Relaxed crystal structures

ZnVTe2 (C2), relaxed in r2SCAN+rVV10:
{"group": "C2", "cell": {"a": 13.6, "b": 6.201, "c": 6.162, "beta": 114.5}, "sites": [["Zn", "4c", 0.1283, 0, 0.36], ["V", "4c", 0.1221, 0.5034, 0.8578], ["Te", "2a", 0, 0.2391, 0], ["Te", "2b", 0, 0.7696, 0.5], ["Te", "4c", 0.249, 0.2254, 0.745]]}
